Relaxed structures: F-43m InAs(110) on F-43m GaN(110)

1 cell of InAs(110) on 2 of GaN(110), with [1-10] along [001]; the film is strained by +4.5% and +4.5% in the plane and −2.9% along its normal. The learned potential PET-MAD placed the film on the substrate, for up to three pairs of terminations. DFT then relaxed up to 6 Å on each side of the interface, with the rest of the substrate held and the rest of the film rigid, and the same atoms of each slab alone.

The interface (11 As, 24 Ga, 11 In and 24 N atoms), relaxed in r2SCAN+rVV10:
70
Lattice="0 4.4965 0 -6.359 0 0 0 0 53.76" pbc="T T F"
N -6.356 3.362 6.58
N -3.177 3.362 6.58
Ga -4.767 2.466 6.808
Ga -1.588 2.466 6.808
Ga -6.357 0.015 8.138
Ga -3.178 0.015 8.138
N -4.768 1.116 8.178
N -1.588 1.116 8.178
Ga -4.768 2.258 9.79
Ga -1.589 2.258 9.79
N -6.358 3.382 9.763
N -3.179 3.382 9.763
Ga -3.179 0 11.356
Ga 0 0 11.356
N -4.769 1.124 11.356
N -1.59 1.124 11.356
Ga -4.769 2.248 12.946
Ga -1.59 2.248 12.946
N -3.179 3.372 12.946
N 0 3.372 12.946
Ga -3.179 0 14.535
Ga 0 0 14.535
N -4.769 1.124 14.535
N -1.59 1.124 14.535
Ga -4.769 2.248 16.125
Ga -1.59 2.248 16.125
N -3.179 3.372 16.125
N 0 3.372 16.125
Ga -3.179 0 17.715
Ga 0 0 17.715
N -4.769 1.124 17.715
N -1.59 1.124 17.715
Ga -4.775 2.249 19.298
Ga -1.585 2.245 19.309
N -3.178 3.365 19.292
N -0.003 3.374 19.303
Ga -6.358 0.003 20.894
Ga -3.182 0.007 20.851
N -4.771 1.125 20.872
N -1.59 1.127 20.906
N -3.176 3.348 22.449
Ga -4.789 2.248 22.494
Ga -1.573 2.262 22.515
N -0.004 3.368 22.483
Ga -3.229 0.194 23.785
N -4.77 1.137 24.037
Ga -6.29 0.024 24.059
N -1.605 1.082 24.082
In -1.551 1.517 26.27
As -0.186 3.725 26.336
As -3.339 1.469 28.204
In -4.792 3.713 28.265
In -1.65 1.455 30.288
As -0.127 3.704 30.316
As -3.301 1.451 32.393
In -4.828 3.699 32.392
In -1.648 1.451 34.482
As -0.121 3.699 34.482
As -3.301 1.451 36.572
In -4.828 3.699 36.572
In -1.648 1.451 38.661
As -0.121 3.699 38.661
As -3.301 1.451 40.751
In -4.828 3.699 40.751
In -1.636 1.457 42.811
As -0.09 3.705 42.862
As -3.324 1.461 44.922
In -4.828 3.709 45.008
In -1.218 1.462 46.497
As -6.331 3.709 47.206

The strained slab of F-43m InAs(110) alone (11 As and 11 In atoms), relaxed in r2SCAN+rVV10:
22
Lattice="0 4.4965 0 -6.359 0 0 0 0 34.56" pbc="T T F"
As -6.317 3.701 6.649
In -1.207 1.453 7.354
In -4.821 3.699 8.849
As -3.313 1.451 8.929
In -1.631 1.447 11.042
As -0.088 3.695 10.992
As -3.296 1.442 13.098
In -4.823 3.69 13.098
In -1.644 1.442 15.187
As -0.117 3.69 15.187
As -3.296 1.442 17.277
In -4.823 3.69 17.277
In -1.644 1.442 19.366
As -0.117 3.69 19.367
As -3.296 1.442 21.456
In -4.823 3.69 21.456
In -1.631 1.448 23.516
As -0.085 3.696 23.567
As -3.319 1.451 25.627
In -4.824 3.7 25.714
In -1.213 1.453 27.202
As -6.326 3.7 27.911
